Relaxed point defects in BaTbCuSeS2 (Pnma)

Each is one defect in a periodic cell, named by the atoms that it adds and removes. Nearby atoms may have rearranged, and its site needn't be the most stable one. Unless it was free, the lattice is the bulk crystal's, which may come from another functional.

Ba in place of one S atom (Ba13Cu12S23Se12Tb12, charge +4), loosely relaxed in r2SCAN:
72
Lattice="10.3356 0 0 0 12.1982 0 0 0 13.7048" pbc="T T T"
Ba 7.853 1.03 0.217
Ba 7.854 5.075 0.218
Ba 7.934 9.151 0.27
S 0.681 1.015 1.618
Se 4.566 1.011 1.564
S 0.682 5.088 1.617
Se 4.566 5.09 1.562
S 0.653 9.148 1.557
Se 4.59 9.148 1.557
S 7.782 3.051 2.624
S 7.744 7.091 2.632
S 7.744 11.209 2.632
Cu 2.564 9.148 2.91
Cu 2.577 1.033 2.993
Cu 2.578 5.068 2.993
Tb 0.074 3.051 3.31
Tb 0.02 7.17 3.328
Tb 0.019 11.126 3.327
Tb 5.193 3.051 3.431
Tb 5.185 7.13 3.473
Tb 5.183 11.163 3.468
Cu 7.69 1.042 3.893
Cu 7.692 5.057 3.895
Cu 7.711 9.15 3.904
S 2.589 7.168 4.198
S 2.587 11.128 4.194
S 2.622 3.05 4.357
Se 9.757 0.937 5.206
Se 9.756 5.165 5.208
S 5.802 9.15 5.251
Se 9.726 9.151 5.292
S 5.844 1.106 5.352
S 5.844 4.994 5.355
Ba 2.312 0.776 6.521
Ba 2.314 5.319 6.523
Ba 2.641 9.149 6.685
Ba 8.523 3.054 6.965
Ba 7.669 7.134 6.96
Ba 7.668 11.164 6.96
Ba 5.169 3.04 7.604
Se 0.991 3.048 8.433
Se 0.54 7.134 8.422
Se 0.538 11.163 8.422
S 4.451 6.957 8.51
S 4.449 11.349 8.513
S 7.575 1.064 9.355
S 7.58 5.038 9.356
S 7.679 9.15 9.413
Cu 2.552 7.134 9.83
Cu 2.55 11.163 9.831
Tb 5.08 9.151 10.168
Tb 10.233 0.97 10.345
Cu 2.421 3.05 10.313
Tb 10.235 5.131 10.347
Tb 10.265 9.149 10.33
Tb 5.16 0.74 10.615
Cu 7.676 3.052 10.625
Tb 5.164 5.361 10.607
Cu 7.742 7.153 10.72
Cu 7.74 11.146 10.722
S 2.538 9.149 11.113
S 2.535 0.986 11.179
S 2.538 5.113 11.176
S 9.588 3.049 11.997
Se 5.71 3.052 12.113
S 9.62 7.091 12.066
S 9.62 11.207 12.064
Se 5.832 7.286 12.277
Se 5.832 11.013 12.28
Ba 2.509 7.138 13.613
Ba 2.504 11.158 13.615
Ba 2.525 3.049 13.665

Ba in place of one S atom (Ba13Cu12S23Se12Tb12, charge -2), loosely relaxed in r2SCAN:
72
Lattice="10.3356 0 0 0 12.1982 0 0 0 13.7048" pbc="T T T"
Ba 2.002 3.258 0.034
Ba 2.016 10.982 0.034
Ba 8.029 1.017 0.095
Ba 7.906 5.093 0.108
Ba 7.906 9.134 0.103
Se 4.396 5.066 1.516
Se 4.399 9.17 1.515
S 0.518 1.017 1.712
Se 4.354 1.022 1.659
S 0.488 5.148 1.734
S 0.496 9.08 1.729
S 7.667 7.119 2.548
S 7.662 11.178 2.545
S 7.657 3.052 2.553
Cu 2.447 5.105 3.017
Cu 2.453 9.114 3.018
Cu 2.388 1.01 3.092
Tb 5.082 7.116 3.399
Tb 10.216 3.039 3.467
Tb 5.078 3.068 3.465
Tb 10.215 7.119 3.507
Tb 5.079 11.164 3.459
Tb 10.219 11.189 3.465
Cu 7.627 1.007 3.846
Cu 7.629 5.092 3.845
Cu 7.64 9.144 3.843
S 2.483 3.07 4.307
S 2.507 7.114 4.296
S 2.486 11.158 4.308
S 5.745 1.013 5.209
S 5.736 5.111 5.188
S 5.74 9.128 5.181
Se 9.578 1.01 5.354
Se 9.566 5.08 5.368
Se 9.571 9.148 5.372
Ba 2.704 1.011 6.74
Ba 2.734 5.094 6.732
Ba 2.738 9.132 6.735
Ba 7.631 3.065 6.975
Ba 7.547 7.117 6.994
Ba 7.633 11.164 6.975
S 4.646 3.152 8.326
S 4.655 11.081 8.318
Se 0.751 3.083 8.356
Se 0.716 7.112 8.354
Se 0.757 11.15 8.363
S 4.568 7.119 8.507
S 7.977 1.019 9.336
S 7.816 5.101 9.408
S 7.816 9.141 9.41
Tb 5.307 1.017 9.833
Cu 2.803 2.756 9.914
Cu 2.664 7.112 9.892
Cu 2.82 11.456 9.912
Tb 0.378 1.018 10.284
Tb 0.096 5.081 10.254
Tb 5.199 5.061 10.256
Tb 0.093 9.139 10.25
Tb 5.195 9.176 10.259
Cu 7.924 3.028 10.586
Cu 7.93 11.212 10.589
Cu 7.855 7.117 10.703
S 2.644 5.106 11.142
S 2.641 9.127 11.136
S 9.767 3.051 12.016
S 9.778 11.18 12.011
Se 6.014 3.038 12.094
S 9.755 7.115 12.061
Se 6.024 11.199 12.098
Se 5.878 7.117 12.17
Ba 3.805 1.025 12.385
Ba 2.412 7.115 13.549

Ba in place of one S atom (Ba13Cu12S23Se12Tb12, charge +3, atomic moments summing to 0.4 μB), loosely relaxed in r2SCAN:
72
Lattice="10.3356 0 0 0 12.1982 0 0 0 13.7048" pbc="T T T"
Ba 7.832 1.023 0.211
Ba 7.833 5.081 0.211
Ba 7.874 9.151 0.236
S 0.689 1.014 1.618
Se 4.554 1.013 1.566
S 0.689 5.089 1.618
Se 4.553 5.087 1.565
Se 4.573 9.148 1.564
S 0.667 9.15 1.563
S 7.798 3.05 2.622
S 7.756 7.101 2.623
S 7.756 11.199 2.624
Cu 2.566 9.149 2.946
Cu 2.578 1.031 3.006
Cu 2.578 5.069 3.006
Tb 0.091 3.05 3.307
Tb 0.035 7.173 3.328
Tb 0.035 11.126 3.329
Tb 5.199 3.051 3.422
Tb 5.186 7.13 3.47
Tb 5.186 11.167 3.468
Cu 7.718 1.037 3.884
Cu 7.72 5.062 3.883
Cu 7.72 9.149 3.897
S 2.596 7.154 4.237
S 2.595 11.143 4.235
S 2.633 3.05 4.371
Se 9.783 0.929 5.206
Se 9.782 5.174 5.207
S 5.813 9.149 5.25
S 5.855 1.071 5.307
S 5.858 5.03 5.306
Se 9.727 9.151 5.294
Ba 2.352 0.818 6.606
Ba 2.351 5.279 6.606
Ba 2.638 9.148 6.714
Ba 8.56 3.051 6.944
Ba 7.666 7.135 6.971
Ba 7.664 11.167 6.971
Ba 5.315 3.052 7.579
Se 0.525 7.123 8.432
Se 0.524 11.172 8.432
Se 0.906 3.049 8.489
S 4.438 6.978 8.526
S 4.436 11.318 8.528
S 7.558 1.087 9.345
S 7.561 5.014 9.346
S 7.657 9.149 9.421
Cu 2.534 7.108 9.853
Cu 2.532 11.189 9.853
Cu 2.782 3.049 10.014
Tb 5.064 9.15 10.199
Tb 10.238 9.149 10.335
Tb 10.231 0.998 10.361
Tb 10.233 5.102 10.363
Tb 5.095 0.847 10.584
Cu 7.652 3.05 10.649
Tb 5.099 5.254 10.584
Cu 7.703 7.12 10.71
Cu 7.701 11.177 10.71
S 2.509 9.148 11.118
S 2.49 1.017 11.177
S 2.493 5.082 11.176
S 9.568 3.049 12.031
S 9.585 7.094 12.064
S 9.583 11.203 12.062
Se 5.765 3.05 12.229
Se 5.79 7.23 12.254
Se 5.789 11.069 12.254
Ba 2.503 3.049 13.605
Ba 2.508 7.132 13.591
Ba 2.507 11.165 13.591

Ba in place of one S atom (Ba13Cu12S23Se12Tb12, charge -1, atomic moments summing to 0.5 μB), loosely relaxed in r2SCAN:
72
Lattice="10.3356 0 0 0 12.1982 0 0 0 13.7048" pbc="T T T"
Ba 7.981 1.015 0.124
Ba 2.022 3.274 0.126
Ba 7.868 5.097 0.119
Ba 7.866 9.131 0.118
Ba 2.027 10.955 0.149
Se 4.433 5.072 1.523
Se 4.437 9.16 1.526
Se 4.397 1.019 1.623
S 0.509 1.018 1.736
S 0.484 5.162 1.761
S 0.487 9.064 1.762
S 7.675 3.055 2.559
S 7.679 7.116 2.566
S 7.679 11.175 2.559
Cu 2.473 5.123 3.017
Cu 2.473 9.093 3.021
Cu 2.423 1.031 3.066
Tb 5.101 7.111 3.418
Tb 10.229 3.047 3.481
Tb 5.102 3.068 3.454
Tb 10.229 7.115 3.529
Tb 5.103 11.162 3.455
Tb 10.231 11.182 3.481
Cu 7.645 1.016 3.849
Cu 7.648 5.085 3.854
Cu 7.648 9.147 3.858
S 2.501 3.082 4.279
S 2.522 7.114 4.311
S 2.503 11.151 4.271
S 5.755 1.016 5.2
S 5.749 5.102 5.198
S 5.75 9.129 5.191
Se 9.604 1.015 5.361
Se 9.594 5.084 5.386
Se 9.597 9.142 5.385
Ba 2.673 1.01 6.608
Ba 2.717 5.09 6.742
Ba 2.717 9.134 6.739
Ba 7.637 3.079 6.942
Ba 7.64 11.148 6.938
Ba 7.575 7.117 7.024
S 4.64 11.102 8.342
Se 0.742 3.084 8.359
S 4.618 3.118 8.358
Se 0.721 7.112 8.396
Se 0.755 11.139 8.369
S 4.541 7.116 8.524
S 8.019 1.019 9.284
S 7.809 5.091 9.431
S 7.812 9.153 9.427
Cu 2.761 2.242 9.59
Cu 2.781 11.947 9.591
Tb 5.449 1.014 9.832
Cu 2.661 7.135 9.945
Tb 0.204 1.017 10.243
Tb 0.104 5.09 10.29
Tb 5.163 5.075 10.27
Tb 0.101 9.131 10.287
Tb 5.165 9.157 10.267
Cu 7.934 3.029 10.608
Cu 7.947 11.22 10.604
Cu 7.843 7.134 10.712
S 2.635 5.117 11.214
S 2.635 9.132 11.215
S 9.767 3.032 12.038
S 9.785 11.2 12.033
Se 5.983 3.007 12.056
S 9.731 7.115 12.079
Se 5.998 11.229 12.057
Se 5.864 7.117 12.172
Ba 3.684 1.024 12.322
Ba 2.418 7.12 13.598

Ba in place of one Se atom (Ba13Cu12S24Se11Tb12, charge +2), loosely relaxed in r2SCAN:
72
Lattice="10.3356 0 0 0 12.1982 0 0 0 13.7048" pbc="T T T"
Ba 7.886 1.009 0.202
Ba 7.882 5.088 0.203
Ba 7.9 9.147 0.2
Se 4.468 0.996 1.51
Se 4.466 5.097 1.512
Se 4.496 9.146 1.483
S 0.616 1.009 1.673
S 0.616 5.088 1.672
S 0.616 9.147 1.679
S 7.698 3.048 2.599
S 7.74 7.109 2.614
S 7.74 11.185 2.613
Cu 2.511 1.021 3.022
Cu 2.508 5.072 3.025
Cu 2.535 9.145 2.991
Tb 5.067 3.047 3.329
Tb 10.307 3.048 3.368
Tb 10.327 7.133 3.431
Tb 5.131 7.161 3.393
Tb 5.131 11.132 3.392
Tb 10.328 11.159 3.429
Cu 7.647 1.03 3.854
Cu 7.648 5.065 3.855
Cu 7.7 9.147 3.896
S 2.564 7.127 4.292
S 2.565 11.165 4.29
S 2.526 3.047 4.369
S 5.704 0.96 5.125
S 5.705 5.134 5.126
S 5.774 9.147 5.201
Se 9.609 1.033 5.339
Se 9.611 5.065 5.339
Se 9.681 9.149 5.362
Ba 2.923 0.91 6.718
Ba 2.925 5.182 6.719
Ba 2.722 9.146 6.738
Ba 6.872 3.048 6.88
Ba 7.632 7.128 6.987
Ba 7.633 11.168 6.987
Ba 10.051 3.05 7.658
Se 0.729 6.978 8.417
Se 0.73 11.312 8.418
S 4.647 7.108 8.528
S 4.648 11.188 8.528
S 4.405 3.047 8.614
S 7.948 1.099 9.36
S 7.942 4.998 9.36
S 7.854 9.147 9.412
Cu 2.23 3.044 9.631
Cu 2.721 7.102 9.858
Cu 2.724 11.193 9.858
Tb 5.277 1.009 10.33
Tb 5.275 5.087 10.33
Tb 0.1 9.148 10.256
Tb 5.27 9.147 10.287
Tb 0.143 0.941 10.568
Tb 0.139 5.156 10.57
Cu 7.942 3.05 10.705
Cu 7.898 7.104 10.704
Cu 7.9 11.192 10.704
S 2.671 9.147 11.113
S 2.722 0.989 11.185
S 2.719 5.103 11.179
S 9.76 7.176 12.111
S 9.763 11.119 12.111
Se 5.948 3.048 12.179
S 9.762 3.047 12.17
Se 5.945 7.113 12.178
Se 5.949 11.181 12.177
Ba 2.5 3.047 13.569
Ba 2.477 7.135 13.578
Ba 2.474 11.157 13.576

Ba in place of one Se atom (Ba13Cu12S24Se11Tb12, charge +4), loosely relaxed in r2SCAN:
72
Lattice="10.3356 0 0 0 12.1982 0 0 0 13.7048" pbc="T T T"
Ba 7.809 1.02 0.235
Ba 7.807 5.079 0.233
Ba 7.789 9.148 0.272
Se 4.486 1 1.496
Se 4.484 5.095 1.498
Se 4.519 9.145 1.464
S 0.609 1.008 1.672
S 0.607 5.089 1.671
S 0.608 9.147 1.681
S 7.727 3.049 2.618
S 7.768 7.095 2.647
S 7.768 11.198 2.646
Cu 2.55 9.146 2.95
Cu 2.522 1.019 2.996
Cu 2.519 5.076 2.997
Tb 5.097 3.048 3.325
Tb 10.327 3.048 3.386
Tb 0.006 7.131 3.44
Tb 5.161 7.163 3.381
Tb 5.162 11.13 3.38
Tb 0.008 11.159 3.437
Cu 7.703 1.035 3.877
Cu 7.703 5.06 3.879
Cu 7.729 9.146 3.932
S 2.587 7.15 4.236
S 2.589 11.142 4.234
S 2.553 3.047 4.353
S 5.751 0.968 5.118
S 5.753 5.126 5.121
S 5.777 9.147 5.194
Se 9.646 1.091 5.425
Se 9.649 5.005 5.429
Se 9.715 9.148 5.381
Ba 3.011 0.819 6.552
Ba 3.007 5.272 6.556
Ba 2.69 9.148 6.698
Ba 6.993 3.047 6.858
Ba 7.628 7.133 6.955
Ba 7.626 11.163 6.953
Ba 0.028 3.038 7.769
Se 0.702 6.89 8.409
Se 0.703 11.405 8.411
S 4.307 3.048 8.486
S 4.608 7.123 8.507
S 4.609 11.173 8.508
S 7.93 1.074 9.348
S 7.923 5.023 9.349
S 7.814 9.147 9.393
Cu 2.677 7.135 9.826
Cu 2.68 11.16 9.824
Cu 2.871 3.049 10.218
Tb 0.062 9.147 10.203
Tb 5.274 0.968 10.278
Tb 5.273 5.13 10.279
Tb 5.219 9.147 10.267
Cu 7.897 3.049 10.639
Tb 10.317 0.76 10.674
Tb 10.314 5.334 10.667
Cu 7.829 7.161 10.717
Cu 7.831 11.131 10.716
S 2.616 1.012 11.129
S 2.613 5.086 11.128
S 2.615 9.147 11.097
S 9.78 3.047 12.024
Se 5.896 3.049 12.104
Se 5.875 7.101 12.159
S 9.672 7.275 12.163
S 9.672 11.014 12.164
Se 5.877 11.197 12.158
Ba 2.457 3.048 13.639
Ba 2.474 7.142 13.606
Ba 2.48 11.149 13.606

Ba in place of one Se atom (Ba13Cu12S24Se11Tb12, charge +3, atomic moments summing to 0.4 μB), loosely relaxed in r2SCAN:
72
Lattice="10.3356 0 0 0 12.1982 0 0 0 13.7048" pbc="T T T"
Ba 7.85 1.014 0.217
Ba 7.845 5.084 0.217
Ba 7.84 9.149 0.232
Se 4.478 0.998 1.502
Se 4.477 5.096 1.503
Se 4.504 9.146 1.472
S 0.615 1.009 1.669
S 0.613 5.089 1.668
S 0.613 9.147 1.678
S 7.709 3.048 2.604
S 7.751 7.102 2.628
S 7.752 11.192 2.629
Cu 2.517 1.019 3.007
Cu 2.514 5.075 3.007
Cu 2.54 9.146 2.976
Tb 5.079 3.047 3.325
Tb 10.316 3.048 3.372
Tb 10.333 7.131 3.434
Tb 5.143 7.163 3.386
Tb 5.143 11.13 3.386
Tb -0.001 11.161 3.432
Cu 7.667 1.034 3.862
Cu 7.667 5.061 3.862
Cu 7.711 9.146 3.911
S 2.575 7.136 4.268
S 2.576 11.156 4.268
S 2.539 3.047 4.361
S 5.722 0.963 5.122
S 5.723 5.132 5.123
S 5.775 9.146 5.199
Se 9.622 1.06 5.375
Se 9.623 5.039 5.374
Se 9.694 9.148 5.371
Ba 2.968 0.869 6.64
Ba 2.97 5.223 6.64
Ba 2.707 9.145 6.723
Ba 6.935 3.047 6.854
Ba 7.629 7.129 6.974
Ba 7.629 11.165 6.973
Ba 10.178 3.051 7.703
Se 0.72 6.929 8.422
Se 0.72 11.358 8.421
S 4.386 3.048 8.545
S 4.628 7.109 8.524
S 4.628 11.186 8.525
S 7.948 1.095 9.353
S 7.942 5.002 9.354
S 7.835 9.147 9.405
Cu 2.533 3.048 9.919
Cu 2.704 7.106 9.852
Cu 2.704 11.188 9.852
Tb 0.083 9.147 10.226
Tb 5.272 1.005 10.307
Tb 5.27 5.09 10.307
Tb 5.245 9.147 10.278
Tb 0.068 0.862 10.628
Tb 0.063 5.235 10.631
Cu 7.935 3.048 10.681
Cu 7.858 7.135 10.709
Cu 7.858 11.161 10.71
S 2.644 9.146 11.104
S 2.679 1.031 11.152
S 2.676 5.064 11.152
Se 5.935 3.048 12.147
S 9.765 3.046 12.131
S 9.716 7.218 12.129
S 9.719 11.075 12.127
Se 5.906 7.102 12.166
Se 5.908 11.192 12.166
Ba 2.486 3.047 13.599
Ba 2.479 7.135 13.587
Ba 2.48 11.156 13.584

Ba in place of one Tb atom (Ba13Cu12S24Se12Tb11, charge -1), loosely relaxed in r2SCAN:
72
Lattice="10.3356 0 0 0 12.1982 0 0 0 13.7048" pbc="T T T"
Ba 7.881 1.014 0.101
Ba 7.815 5.124 0.156
Ba 7.814 9.104 0.155
Se 4.501 1.012 1.527
Se 4.499 5.083 1.531
Se 4.499 9.142 1.528
S 0.629 1.015 1.649
S 0.625 5.088 1.667
S 0.623 9.14 1.664
S 7.741 3.043 2.558
S 7.74 7.117 2.585
S 7.74 11.183 2.559
Cu 2.533 1.009 2.996
Cu 2.531 5.083 2.998
Cu 2.53 9.152 2.991
Tb 5.156 3.043 3.43
Tb 10.323 3.051 3.418
Tb 5.156 7.114 3.425
Tb 10.324 7.115 3.422
Tb 5.155 11.182 3.43
Tb 10.323 11.175 3.418
Cu 7.7 1.01 3.855
Cu 7.704 5.082 3.852
Cu 7.702 9.154 3.858
S 2.575 3.046 4.287
S 2.576 7.117 4.268
S 2.575 11.179 4.287
S 5.791 1.013 5.195
S 5.799 5.085 5.191
S 5.798 9.141 5.195
Se 9.67 1.014 5.321
Se 9.669 5.087 5.312
Se 9.667 9.144 5.314
Ba 2.681 1.013 6.739
Ba 2.76 5.123 6.693
Ba 2.763 9.102 6.698
Ba 7.636 3.058 6.985
Ba 7.652 7.115 6.985
Ba 7.635 11.174 6.99
Se 0.771 3.23 8.266
Se 0.764 10.991 8.264
Se 0.675 7.113 8.38
S 4.553 3.067 8.488
S 4.56 7.113 8.512
S 4.558 11.16 8.485
S 7.612 1.018 9.328
S 7.753 5.095 9.395
S 7.755 9.133 9.399
Cu 2.671 3.083 9.847
Cu 2.638 7.109 9.85
Cu 2.672 11.151 9.839
Ba 0.007 1.013 10.291
Tb 5.177 1.013 10.267
Tb 0.01 5.09 10.281
Tb 5.179 5.072 10.273
Tb 0.012 9.135 10.284
Tb 5.181 9.155 10.274
Cu 7.759 3.089 10.71
Cu 7.798 7.106 10.701
Cu 7.762 11.128 10.713
S 2.746 1.004 11.233
S 2.597 5.091 11.151
S 2.599 9.132 11.151
S 9.699 7.112 12.047
Se 5.821 3.063 12.191
S 9.608 3.252 12.171
Se 5.816 7.113 12.164
S 9.613 10.972 12.171
Se 5.823 11.167 12.189
Ba 2.461 3.069 13.566
Ba 2.446 7.111 13.572
Ba 2.456 11.149 13.567

Ba in place of one Cu atom (Ba13Cu11S24Se12Tb12, charge +1), relaxed in r2SCAN:
72
Lattice="10.3356 0 0 0 12.1982 0 0 0 13.7048" pbc="T T T"
Ba 2.448 3.046 0.022
Ba 2.448 7.206 0.032
Ba 2.447 11.086 0.031
Ba 7.858 1.026 0.141
Ba 7.859 5.074 0.14
Ba 7.872 9.151 0.173
Se 4.515 1.013 1.517
Se 4.514 5.082 1.516
Se 4.548 9.146 1.551
S 0.611 1.016 1.654
S 0.612 5.082 1.653
S 0.587 9.148 1.693
S 7.744 3.05 2.553
S 7.744 7.11 2.552
S 7.744 11.188 2.552
Cu 2.534 1.009 2.983
Cu 2.534 5.088 2.982
Cu 2.539 9.147 2.997
Tb 5.171 3.049 3.428
Tb 10.309 3.049 3.425
Tb 5.177 7.109 3.436
Tb 10.304 7.111 3.434
Tb 5.177 11.186 3.436
Tb 10.305 11.184 3.434
Cu 7.704 1.006 3.843
Cu 7.704 5.092 3.843
Cu 7.702 9.149 3.855
S 2.575 3.049 4.249
S 2.577 7.118 4.252
S 2.577 11.176 4.252
S 5.8 1.008 5.181
S 5.8 5.088 5.181
S 5.798 9.147 5.195
Se 9.67 1.004 5.311
Se 9.671 5.095 5.311
Se 9.665 9.148 5.328
Ba 2.706 1.002 6.609
Ba 2.707 5.092 6.611
Ba 2.704 9.147 6.67
Ba 7.659 3.05 6.925
Ba 7.626 7.126 6.961
Ba 7.627 11.172 6.96
Se 0.37 3.048 8.206
S 4.83 3.049 8.284
Se 0.673 7.129 8.339
Se 0.674 11.165 8.34
S 4.537 7.139 8.456
S 4.537 11.158 8.457
S 7.773 0.982 9.41
S 7.773 5.116 9.41
S 7.761 9.148 9.397
Cu 2.638 7.221 9.801
Cu 2.638 11.071 9.805
Ba 2.637 3.048 10.035
Tb 5.282 0.851 10.26
Tb 10.267 0.857 10.299
Tb 5.282 5.249 10.262
Tb 10.267 5.241 10.299
Tb 0.027 9.148 10.267
Tb 5.167 9.149 10.253
Cu 7.827 3.05 10.713
Cu 7.79 7.143 10.713
Cu 7.79 11.155 10.713
S 2.595 9.146 11.151
S 2.587 0.594 11.346
S 2.591 5.504 11.344
S 9.795 3.047 11.964
Se 5.761 3.049 12.06
S 9.671 7.159 12.073
S 9.67 11.135 12.072
Se 5.856 7.155 12.197
Se 5.854 11.144 12.196

Tb in place of one S atom (Ba12Cu12S23Se12Tb13, charge +1, atomic moments summing to 1.2 μB), loosely relaxed in r2SCAN:
72
Lattice="10.3356 0 0 0 12.1982 0 0 0 13.7048" pbc="T T T"
Ba 7.738 1.025 0.166
Ba 7.739 5.077 0.166
Ba 7.784 9.151 0.204
S 0.668 1.004 1.576
Se 4.55 1.014 1.599
S 0.667 5.093 1.577
Se 4.55 5.082 1.597
S 0.664 9.149 1.56
Se 4.591 9.148 1.611
S 7.742 3.05 2.627
S 7.733 7.079 2.632
S 7.734 11.215 2.631
Cu 2.54 1.016 2.992
Cu 2.541 5.078 2.988
Cu 2.556 9.15 2.974
Tb 0.052 3.047 3.268
Tb 0.026 7.162 3.311
Tb 0.026 11.133 3.313
Tb 5.15 3.049 3.486
Tb 5.172 7.115 3.506
Tb 5.174 11.182 3.51
Cu 7.692 1.073 3.95
Cu 7.701 5.03 3.944
Cu 7.699 9.146 3.882
S 2.582 7.143 4.248
S 2.563 3.048 4.283
S 2.582 11.152 4.251
Se 9.808 0.92 5.184
Se 9.811 5.181 5.185
S 5.81 9.145 5.259
Se 9.707 9.148 5.272
S 5.823 1.122 5.401
S 5.83 4.975 5.399
Ba 2.59 0.913 6.669
Ba 2.584 5.183 6.66
Ba 2.571 9.146 6.74
Ba 7.669 7.122 6.981
Ba 7.665 11.175 6.978
Ba 8.875 3.052 7.072
Tb 5.814 3.054 7.563
Se 0.505 7.096 8.413
Se 0.505 11.197 8.41
S 4.398 7.129 8.516
S 4.397 11.161 8.513
Se 1.082 3.051 8.66
Cu 3.534 3.062 8.964
S 7.524 1.153 9.245
S 7.522 4.948 9.25
S 7.633 9.151 9.394
Cu 2.495 7.136 9.871
Cu 2.495 11.156 9.867
Tb 5.034 9.15 10.242
Tb 10.213 9.151 10.309
Tb 4.983 0.923 10.402
Tb 10.254 0.986 10.377
Tb 10.253 5.115 10.382
Tb 4.986 5.183 10.412
Cu 7.624 3.05 10.627
Cu 7.663 7.177 10.718
Cu 7.662 11.14 10.703
S 2.446 0.87 11.24
S 2.447 5.226 11.244
S 2.456 9.148 11.156
S 9.516 3.047 12.03
S 9.532 7.107 12.061
S 9.528 11.192 12.057
Se 5.72 3.048 12.195
Se 5.757 7.166 12.219
Se 5.755 11.137 12.212
Ba 2.513 3.047 13.503
Ba 2.54 7.151 13.61
Ba 2.545 11.142 13.607

Tb in place of one S atom (Ba12Cu12S23Se12Tb13, charge +3), loosely relaxed in r2SCAN:
72
Lattice="10.3356 0 0 0 12.1982 0 0 0 13.7048" pbc="T T T"
Ba 7.776 1.03 0.204
Ba 7.776 5.071 0.2
Ba 7.827 9.15 0.313
S 0.698 9.154 1.525
S 0.704 1.013 1.567
Se 4.576 1.014 1.602
S 0.702 5.091 1.57
Se 4.575 5.086 1.602
Se 4.59 9.149 1.595
S 7.774 3.052 2.667
S 7.745 7.07 2.672
S 7.744 11.23 2.674
Cu 2.573 1.031 2.996
Cu 2.573 5.071 2.997
Cu 2.57 9.15 2.959
Tb 0.102 3.049 3.244
Tb 0.058 7.185 3.286
Tb 0.058 11.119 3.289
Tb 5.172 3.05 3.48
Tb 5.175 7.137 3.494
Tb 5.174 11.156 3.488
Cu 7.714 9.149 3.913
Cu 7.717 1.063 3.956
Cu 7.718 5.037 3.957
S 2.599 7.142 4.249
S 2.601 11.157 4.248
S 2.598 3.05 4.325
Se 9.857 0.889 5.155
Se 9.857 5.217 5.153
S 5.814 9.15 5.265
Se 9.742 9.15 5.264
S 5.866 1.21 5.491
S 5.864 4.9 5.488
Ba 2.473 0.889 6.66
Ba 2.476 5.205 6.661
Ba 2.58 9.149 6.718
Ba 8.745 3.04 6.836
Ba 7.688 7.126 6.958
Ba 7.687 11.183 6.956
Tb 5.726 3.049 7.624
Se 0.49 7.108 8.415
Se 0.491 11.187 8.415
Se 0.918 3.049 8.542
S 4.408 7.074 8.514
S 4.409 11.218 8.514
S 7.415 1.272 9.104
S 7.412 4.825 9.099
Cu 3.29 3.027 9.276
S 7.636 9.151 9.375
Cu 2.5 7.12 9.85
Cu 2.501 11.178 9.849
Tb 5.023 9.147 10.205
Tb 10.216 1.005 10.333
Tb 10.219 5.095 10.337
Tb 10.243 9.15 10.32
Tb 5.057 0.862 10.461
Tb 5.053 5.232 10.464
Cu 7.592 3.051 10.608
Cu 7.678 7.497 10.915
Cu 7.677 10.798 10.922
S 2.466 0.997 11.095
S 2.464 5.105 11.101
S 2.476 9.148 11.133
S 9.482 3.048 11.983
S 9.561 7.088 12.072
S 9.562 11.212 12.072
Se 5.713 3.048 12.187
Se 5.743 7.187 12.253
Se 5.739 11.107 12.258
Ba 2.544 3.049 13.526
Ba 2.525 7.119 13.562
Ba 2.524 11.181 13.557

Tb in place of one S atom (Ba12Cu12S23Se12Tb13, charge +5), relaxed in r2SCAN:
72
Lattice="10.3356 0 0 0 12.1982 0 0 0 13.7048" pbc="T T T"
Ba 7.874 1.015 0.153
Ba 7.877 5.088 0.155
Ba 7.881 9.151 0.247
Se 4.547 0.956 1.493
Se 4.546 5.144 1.494
Se 4.566 9.146 1.526
S 0.667 9.147 1.605
S 0.739 1.036 1.684
S 0.74 5.064 1.686
S 7.885 3.05 2.562
S 7.769 7.09 2.627
S 7.769 11.207 2.625
Cu 2.575 9.146 2.944
Cu 2.637 0.99 3.017
Cu 2.638 5.109 3.019
Tb 5.291 3.048 3.075
Tb 0.119 3.049 3.375
Tb 0.045 7.165 3.368
Tb 5.194 7.185 3.424
Tb 0.044 11.132 3.367
Tb 5.194 11.108 3.421
Cu 7.764 1.046 3.803
Cu 7.764 5.053 3.806
Cu 7.748 9.149 3.922
S 2.631 7.147 4.249
S 2.629 11.148 4.244
S 2.834 3.048 4.481
Se 9.72 0.977 5.245
Se 9.722 5.123 5.246
S 5.825 9.149 5.235
S 5.928 1.157 5.252
S 5.934 4.937 5.263
Se 9.744 9.151 5.323
Tb 4.693 3.046 6.36
Ba 2.157 0.676 6.7
Ba 2.157 5.417 6.702
Ba 2.709 9.151 6.711
Ba 7.686 7.149 7.022
Ba 7.68 11.152 7.022
Ba 8.307 3.051 7.076
Se 0.875 3.048 8.421
S 4.453 6.992 8.481
Se 0.493 7.197 8.483
Se 0.49 11.099 8.483
S 4.452 11.31 8.479
S 7.66 1.028 9.428
S 7.662 5.076 9.429
S 7.689 9.151 9.471
Cu 2.563 7.15 9.825
Cu 2.562 11.148 9.824
Cu 2.405 3.049 10.214
Tb 5.094 9.151 10.196
Tb 10.246 0.966 10.378
Tb 10.248 5.135 10.38
Tb 10.249 9.15 10.419
Tb 5.183 0.826 10.495
Tb 5.186 5.278 10.496
Cu 7.735 3.054 10.706
Cu 7.748 7.122 10.757
Cu 7.747 11.177 10.759
S 2.562 0.998 11.118
S 2.563 5.1 11.116
S 2.544 9.149 11.109
Se 5.746 3.05 12.142
S 9.658 3.049 12.051
S 9.637 7.092 12.127
S 9.637 11.206 12.126
Se 5.792 7.22 12.24
Se 5.791 11.082 12.24
Ba 2.471 3.048 13.581
Ba 2.458 7.137 13.558
Ba 2.461 11.156 13.559
